Relaxed surfaces of GdBrF (P63mc)

Miller indices refer to the conventional cell with roughly a = 3.6 Å, c = 11.4 Å. A slab's termination, or an adsorbate's site, needn't be the most stable one. Unless it was free, the lattice is the bulk crystal's, which may come from another functional.

A (10-13) slab (20 Br, 20 F and 20 Gd atoms, net moment 153.9 μB), relaxed in r2SCAN+rVV10 with the first 24 atoms held:
60
Lattice="7.428 0 0 1.857 14.548 0 0 0 27.5563" pbc="T T F"
Gd 3.714 4.633 12.103
Gd 7.428 4.633 12.103
Br 3.714 14.491 12.244
Br 7.428 14.491 12.244
Gd 3.714 11.552 12.504
Gd 7.428 11.552 12.504
Br 1.857 6.861 12.645
Br 5.571 6.861 12.645
F 1.857 10.068 12.622
F 5.571 10.068 12.622
F 3.714 2.439 13.023
F 7.428 2.439 13.023
Gd 1.857 2.5 14.51
Gd 5.571 2.5 14.51
Br 1.857 12.357 14.651
Br 5.571 12.357 14.651
Gd 1.857 9.418 14.911
Gd 5.571 9.418 14.911
F 3.714 7.935 15.029
F 7.428 7.935 15.029
Br 3.714 4.728 15.052
Br 7.428 4.728 15.052
F 1.857 0.305 15.43
F 5.571 0.305 15.43
F 7.427 1.231 6.582
F 3.712 1.723 6.639
Gd 1.899 1.071 7.759
Gd 5.528 1.08 7.761
F 7.428 6.347 8.36
Br 3.713 8.786 8.947
Br 7.43 2.048 9.749
Gd 1.677 6.854 9.737
Gd 5.75 6.854 9.737
Br 3.712 2.216 9.824
Br 7.427 9.16 10.048
F 3.714 5.892 10.09
Gd 5.566 13.623 10.122
F 3.69 12.073 10.207
F 7.441 12.168 10.185
Gd 1.864 13.564 10.176
F 1.597 4.681 10.473
F 5.833 4.681 10.47
F 5.571 7.776 16.581
Gd 3.714 0.357 16.896
Gd 7.428 0.355 16.895
Br 3.703 10.203 17.113
Br 7.439 10.202 17.113
F 1.859 5.712 17.219
Gd 3.551 7.107 17.279
Gd 7.592 7.104 17.276
Br 1.857 2.521 17.494
Br 5.571 2.532 17.486
Gd 3.713 12.559 18.993
Gd 7.429 12.559 18.992
Br 5.571 6.029 19.057
Br 1.856 7.89 19.442
F 5.571 11.484 19.642
F 1.857 11.508 19.664
Br 7.428 0.105 19.849
Br 3.714 0.095 19.856
